Relaxed structures: amorphous Mg41Al35Ta24 oxide

A learned potential made each cell by melting and quenching, and set its density. DFT then relaxed only the atoms.

A cell of the glass (Al11Mg13O47Ta7), relaxed in r2SCAN:
78
Lattice="9.7844 0 0 0 9.7844 0 0 0 9.7844" pbc="T T T"
Mg 0.595 1.456 0.076
Al 3.279 7.579 0.131
Al 6.401 1.34 0.283
O 2.508 1.786 0.413
O 4.969 9.763 0.373
O 7.042 5.394 1.192
O 2.625 8.928 1.182
O 5.048 2.212 1.337
Al 5.295 5.518 1.296
O 4.472 7.081 1.397
O 8.87 7.094 1.421
Ta 0.613 8.155 1.422
O 7.306 0.406 1.514
Ta 8.439 3.81 1.508
Ta 3.664 0.843 1.621
Mg 6.139 8.55 1.573
O 9.47 2.225 1.667
O 1.597 7.085 2.721
O 0.039 9.491 2.734
Al 8.397 1.058 2.753
O 5.187 4.811 2.898
O 7.4 2.631 3.115
O 8.983 4.683 3.096
Mg 3.402 7.842 3.093
O 4.547 9.512 3.139
O 3.02 1.831 3.246
Mg 5.403 2.77 3.258
Mg 8.184 6.459 3.368
O 6.418 7.544 3.659
O 7.945 9.778 4.293
Al 1.802 2.528 4.385
Mg 1.553 6.041 4.478
O 0.126 1.918 4.614
O 3.713 6.53 4.642
Ta 5.284 5.38 4.728
O 1.992 9.052 4.674
Mg 8.385 3.403 4.801
O 1.978 4.195 4.818
O 9.498 7.217 4.775
Ta 0.148 9.05 4.795
Mg 3.632 0.44 5.004
O 4.903 3.614 5.06
Ta 6.36 8.887 5.063
O 7.187 5.458 5.238
O 5.706 0.97 5.509
O 2.485 1.829 5.941
O 4.6 8.549 5.922
Mg 3.246 3.626 6.364
O 7.201 7.927 6.449
Mg 0.593 1.616 6.646
Al 3.689 7.157 6.616
O 9.642 9.56 6.576
O 7.577 2.916 6.681
O 4.7 5.624 6.745
O 1.936 6.643 6.714
Al 8.028 6.172 6.785
Al 6.166 1.916 6.967
O 9.398 4.87 6.963
O 4.893 3.027 7.728
O 2.231 4.288 8.14
Al 5.45 4.712 8.101
Ta 1.033 5.729 8.084
Al 8.443 3.523 8.197
O 7.123 5.272 8.154
O 9.05 6.956 8.198
O 6.573 0.738 8.273
O 9.74 2.324 8.286
O 3.935 7.736 8.318
Mg 8.605 8.936 8.281
Mg 5.584 8.79 8.468
Mg 3.501 3.228 9.338
O 6.923 7.835 9.516
O 4.613 4.831 9.642
O 7.366 2.885 9.75
O 9.236 4.713 9.716
Al 7.95 6.381 9.67
O 1.651 6.805 9.658
O 0.164 9.321 9.736

A cell of the glass (Al10Mg13O48Ta8), relaxed in r2SCAN:
79
Lattice="9.857 0 0 0 9.857 0 0 0 9.857" pbc="T T T"
O 3.626 6.068 0.131
O 7.581 9.611 0.068
O 6.467 5.251 0.291
Mg 4.484 2.769 0.381
O 5.701 7.893 0.511
Ta 8.053 1.63 0.563
O 2.621 1.683 0.883
O 9.714 2.457 0.872
O 8.508 7.583 1.099
O 6.633 2.626 1.197
Ta 5.181 6.041 1.3
O 2.874 8.689 1.304
Al 3.788 0.291 1.422
O 1.202 6.72 1.518
O 4.87 4.107 2.099
Mg 9.835 4.102 2.148
Ta 7.169 8.703 2.083
O 8.024 0.615 2.337
O 5.39 9.606 2.355
Al 1.853 1.94 2.521
Al 9.646 7.194 2.475
O 1.747 3.655 2.707
O 6.3 6.955 2.662
Al 2.474 7.601 2.66
Al 6.399 3.333 2.9
O 3.712 6.324 2.855
O 3.374 1.089 3.053
O 9.157 5.646 3.24
O 8.299 3.328 3.34
Mg 3.317 4.469 3.399
O 1.015 7.955 3.648
O 8.441 8.219 3.553
O 0.775 1.158 3.676
O 5.889 1.983 3.928
Mg 8.726 1.451 4.049
Mg 5.019 7.391 4.011
O 3.494 8.587 4.132
Ta 4.861 0.475 4.261
O 6.43 4.622 4.252
Mg 2.077 0.037 4.592
Ta 8.424 4.767 4.787
O 6.059 8.965 4.83
Al 9.811 8.09 5.059
O 3.728 3.968 5.324
O 4.681 6.512 5.642
O 3.664 0.876 5.683
O 9.435 6.471 5.73
O 8.09 2.079 5.836
O 0.024 4.068 5.832
Ta 5.343 4.758 5.958
O 1.538 8.624 6.102
O 9.044 9.262 6.185
Mg 3.34 7.849 6.268
Mg 7.202 8.786 6.361
O 7.364 5.092 6.453
Mg 3.621 2.472 6.785
O 5.542 2.959 6.886
Al 6.898 1.914 7.094
Mg 9.54 2.502 7.081
Al 0.599 9.494 7.323
O 6.227 0.313 7.378
Ta 0.332 5.462 7.358
O 1.084 1.277 7.646
O 2.112 6.059 7.703
O 5.063 5.35 7.797
O 7.099 7.835 8.128
O 4.023 8.386 8.054
O 0.472 3.887 8.305
Mg 6.954 5.796 8.325
O 7.942 2.126 8.544
Al 3.491 5.158 8.506
O 9.002 6.228 8.574
O 3.279 3.407 8.653
O 0.375 8.575 8.808
Ta 5.523 9.078 8.836
Al 8.608 7.959 9.211
Mg 1.53 2.421 9.264
O 4.825 0.729 9.817
Mg 2.019 7.563 9.778

A cell of the glass (Al11Mg12O46Ta7), relaxed in r2SCAN:
76
Lattice="9.7073 0 0 0 9.7073 0 0 0 9.7073" pbc="T T T"
O 3.961 5.381 0.264
O 0.207 1.581 0.563
Ta 5.672 6.167 0.622
Mg 1.427 9.178 0.571
Al 2.348 5.909 0.694
O 7.75 6.627 1.055
O 3.076 2.606 1.173
Al 6.528 1.216 1.414
Mg 1.141 3.231 1.426
Al 3.5 0.96 1.458
O 8.963 4.391 1.608
O 5.891 4.573 1.838
O 5.069 7.33 1.845
O 7.326 9.383 1.765
O 0.141 8.865 2.012
O 5.026 0.84 2.312
Mg 3.954 3.962 2.253
Al 8.311 7.904 2.251
Mg 9.074 1.058 2.381
O 7.511 2.249 2.418
Al 7.447 3.968 2.434
O 2.139 5.293 2.364
O 2.408 9.618 2.351
Mg 5.716 8.744 2.992
O 0.785 2.378 3.208
O 9.574 7.134 3.632
Al 1.216 5.951 3.749
O 7.183 7.634 3.749
Ta 1.26 8.974 3.789
O 3.691 2.975 3.999
O 7.495 4.758 3.976
Mg 4.528 1.221 4.228
O 2.29 7.363 4.185
O 9.139 9.7 4.297
Al 6.624 6.167 4.595
O 0.575 4.606 4.731
O 2.223 0.657 4.815
O 4.851 8.944 4.789
Ta 1.689 2.571 4.885
Al 8.55 8.04 5.118
O 6.282 1.408 5.171
O 5.034 5.853 5.183
Al 8.635 4.718 5.364
Mg 3.818 7.412 5.431
Mg 8.206 1.494 5.645
Mg 4.518 3.96 5.652
O 7.952 6.316 5.878
O 0.447 8.151 6.003
Al 5.916 9.663 6.041
O 0.384 2.081 6.196
O 2.686 3.589 6.163
O 7.768 3.548 6.308
O 7.371 8.732 6.32
O 1.512 5.843 7.099
O 3.143 7.982 7.273
O 5.235 3.219 7.4
O 4.994 0.266 7.481
Ta 1.259 7.547 7.616
O 8.049 1.408 7.743
Mg 7.373 7.284 7.663
Mg 1.85 4.133 7.82
Ta 6.996 3.05 8.059
O 2.022 2.256 8.33
Ta 0.27 1.566 8.368
Mg 4.076 1.826 8.432
Al 4.308 8.687 8.437
O 0.692 9.447 8.401
O 9.162 6.83 8.497
O 9.029 3.571 8.595
O 5.617 7.449 8.758
O 7.018 4.941 8.932
O 3.556 0.092 9.628
O 6.219 2.063 9.603
O 1.175 4.808 9.648
Ta 8.908 5.246 9.605
O 1.91 7.402 9.647

A cell of the glass (Al11Mg13O47Ta7), relaxed in r2SCAN:
78
Lattice="9.7844 0 0 0 9.7844 0 0 0 9.7844" pbc="T T T"
O 8.538 2.385 0.104
Al 2.513 1.496 0.276
O 9.139 5.324 0.334
O 1.36 2.918 0.441
Mg 6.629 2.894 0.386
O 6.154 0.918 0.635
O 6.597 7.436 0.871
O 4.226 4.397 0.98
O 4.237 8.716 1.025
O 1.612 0.215 1.056
Ta 9.612 3.429 1.32
Mg 7.215 5.612 1.289
Mg 2.327 8.179 1.301
O 3.852 1.899 1.361
O 8.937 9.162 1.677
Ta 4.996 0.417 2.022
O 7.512 3.805 2.11
Al 7.513 8.329 2.093
Al 4.188 3.391 2.418
O 0.607 4.898 2.663
Mg 0.595 0.083 2.821
O 0.038 2.225 2.765
O 8.094 6.822 2.947
O 1.365 7.774 2.997
Al 0.081 6.573 3.093
O 6.422 9.346 3.085
O 5.384 2.145 3.258
O 3.531 0.21 3.434
O 2.812 2.953 3.451
O 5.183 4.576 3.519
Al 6.732 3.501 3.737
Al 1.654 4.159 3.945
Al 9.405 2.211 4.523
O 7.673 2.2 4.55
O 2.681 5.406 4.599
Ta 3.839 1.581 4.739
Mg 6.971 0.425 4.853
O 0.147 0.576 4.912
O 9.7 6.558 4.872
O 5.862 6.789 4.874
O 7.358 4.723 5.015
Mg 1.9 7.275 5.063
O 0.645 3.472 5.174
Ta 4.549 5.353 5.292
Ta 7.824 6.516 5.3
O 4.355 3.273 5.613
O 5.121 0.49 5.678
O 7.41 8.506 5.901
O 2.467 1.414 6.019
O 3.677 7.011 6.11
Mg 5.161 8.276 6.088
Al 1.09 0.308 6.44
O 1.572 8.471 6.577
Mg 0.926 4.015 7.046
O 5.33 5.172 7.031
O 8.108 6.209 7.17
Mg 3.625 2.442 7.387
O 8.86 3.462 7.458
Mg 7.144 4.418 7.451
O 0.994 5.889 7.52
Al 7.437 8.953 7.62
O 7.363 0.905 7.727
Mg 2.527 7.237 7.79
O 0.344 0.872 7.969
O 2.903 4.101 8.036
O 5.739 8.624 8.136
Al 8.734 1.911 8.167
Mg 5.417 0.873 8.546
O 5.333 2.871 8.461
O 3.383 0.988 8.637
O 8.64 8.26 8.65
Ta 9.542 6.539 8.707
Ta 4.517 4.689 8.922
O 4.039 6.628 9.056
O 6.49 4.845 9.391
O 1.183 7.544 9.529
Al 5.233 7.785 9.631
Mg 0.099 9.408 9.718

A cell of the glass (Al12Mg13O51Ta8), relaxed in r2SCAN:
84
Lattice="10.0454 0 0 0 10.0454 0 0 0 10.0454" pbc="T T T"
O 7.705 4.869 0
O 2.411 5.883 0.129
Mg 5.12 8.182 0.061
O 8.634 9.78 0.194
O 5.203 6.278 0.359
O 9.004 2.303 0.547
Al 10.007 0.827 0.617
Ta 7.137 0.966 0.6
Ta 5.907 4.434 0.614
O 0.447 7.597 0.874
O 3.263 8.136 0.9
O 5.849 9.71 1.035
O 6.237 2.619 1.104
Al 3.637 6.167 1.385
O 3.046 1.309 1.506
O 8.087 7.116 1.454
O 4.341 4.549 1.878
O 0.513 0.1 2.103
Mg 9.168 8.707 2.08
Mg 4.283 0.028 2.237
Mg 1.692 8.406 2.29
O 7.797 1.161 2.486
Mg 8.51 3.337 2.474
O 7.028 4.883 2.486
O 0.116 4.736 2.813
O 2.624 6.549 2.859
Ta 7.093 6.694 3.025
Mg 1.912 1.143 3.106
O 5.329 7.184 3.07
O 2.836 9.386 3.529
O 7.787 8.629 3.589
Mg 4.165 3.784 3.652
O 0.319 7.603 3.674
Al 7.148 0.248 3.817
O 5.398 0.293 3.918
Ta 1.11 5.797 3.889
Mg 3.789 7.75 4.064
O 3.312 2.116 4.521
O 8.589 3.436 4.592
O 2.527 4.566 4.632
O 0.607 1.051 4.72
O 7.83 6.256 4.764
O 5.754 3.921 4.893
O 7.873 0.923 5.249
Mg 8.913 8.074 5.232
Mg 1.766 9.434 5.224
Al 4.475 0.958 5.272
O 2.695 7.356 5.571
Ta 7.257 4.564 5.652
O 0.345 5.912 5.74
Ta 9.499 2.087 5.754
Al 2.571 3.223 5.825
O 3.424 9.919 6.177
O 0.939 3.028 6.438
O 0.426 8.624 6.396
O 5.653 1.205 6.591
O 7.493 8.783 6.645
O 6.161 5.904 6.847
O 3.905 3.134 6.949
Ta 1.475 6.931 6.888
Al 7.303 0.537 6.959
O 7.98 3.582 7.079
O 9.064 1.069 7.389
Al 6.623 7.524 7.506
Mg 4.466 4.932 7.554
O 2.446 5.406 7.65
Al 3.83 9.397 7.786
Al 5.027 2.136 8.034
O 2.569 8.244 8.244
O 5.249 8.402 8.17
Mg 10.024 9.491 8.153
O 0.38 7.304 8.585
O 3.934 0.858 8.778
O 6.746 1.326 8.752
O 7.811 7.191 8.773
Mg 8.695 3.413 8.953
O 5.295 3.747 8.966
Al 1.762 4.617 9.15
O -0.001 4.867 9.234
O 1.164 0.454 9.447
O 2.213 3.05 9.472
Al 1.906 7.586 9.787
Al 2.621 1.45 9.862
Ta 9.069 6.45 9.868

A cell of the glass (Al10Mg13O48Ta8), relaxed in r2SCAN:
79
Lattice="9.857 0 0 0 9.857 0 0 0 9.857" pbc="T T T"
Al 3.376 0.876 0.074
O 3.805 2.541 0.446
Al 6.113 6.046 0.581
Mg 1.466 8.777 0.623
Al 5.408 3.357 0.737
Ta 8.048 8.749 0.826
Mg 8.3 3.523 0.916
Mg 2.8 6.258 0.912
O 4.723 7.156 0.891
Al 1.504 3.696 1.253
Mg 9.793 6.382 1.52
O 3.327 0.026 1.637
O 9.621 9.769 1.58
O 6.531 4.705 1.67
O 6.55 9.457 1.947
O 0.033 4.485 2.056
O 1.509 2.142 2.172
O 2.856 4.7 2.217
O 1.447 7.448 2.18
O 8.212 2.078 2.307
O 8.204 7.279 2.28
O 5.51 2.472 2.366
Mg 4.509 8.575 2.555
Mg 3.528 1.78 2.809
Ta 0.094 1.205 3.038
Ta 6.671 1.156 3.165
Mg 6.54 4.199 3.642
Al 9.815 4.499 3.849
O 3.364 7.231 3.881
O 1.234 9.773 3.876
Al 8.041 6.931 3.985
O 5.065 0.523 4.105
Ta 3.278 5.15 4.102
O 8.297 0.446 4.214
O 8.228 5.186 4.153
Ta 1.466 7.852 4.24
O 9.847 2.785 4.348
O 3.134 3.155 4.323
O 5.124 5.376 4.258
O 1.228 5.713 4.316
O 9.402 7.824 4.741
O 6.677 2.431 4.773
O 6.822 7.797 4.892
Mg 8.558 2.169 5.731
Al 5.414 1.435 5.787
Mg 5.497 6.691 5.945
O 2.033 8.217 6.024
Ta 8.098 9.045 6.001
Al 2.885 3.102 6.105
O 3.132 4.932 6.104
O 3.682 1.51 6.369
O 6.513 0.176 6.533
O 9.261 0.535 6.725
O 6.605 5.348 6.817
O 5.881 2.558 7.225
O 1.474 3.112 7.173
Mg 2.85 9.716 7.207
Mg 2.455 6.653 7.34
O 8.269 7.8 7.31
O 8.613 3.309 7.362
O 4.409 7.432 7.412
O 0.424 5.943 7.679
Ta 6.808 4.004 7.991
Ta 0.386 4.133 8.299
Mg 6.326 0.946 8.528
Al 8.808 6.719 8.56
Mg 9.808 1.038 8.653
O 1.873 0.431 9.01
O 4.584 9.779 8.967
Al 4.32 7.982 9.068
O 8.402 5.034 9.193
O 8 0.153 9.304
O 5.456 4.803 9.302
O 2.605 7.569 9.276
O 6.775 2.643 9.673
O 1.625 4.847 9.744
O 7.115 7.311 9.667
O 0.122 2.811 9.75
O 9.607 7.671 9.856
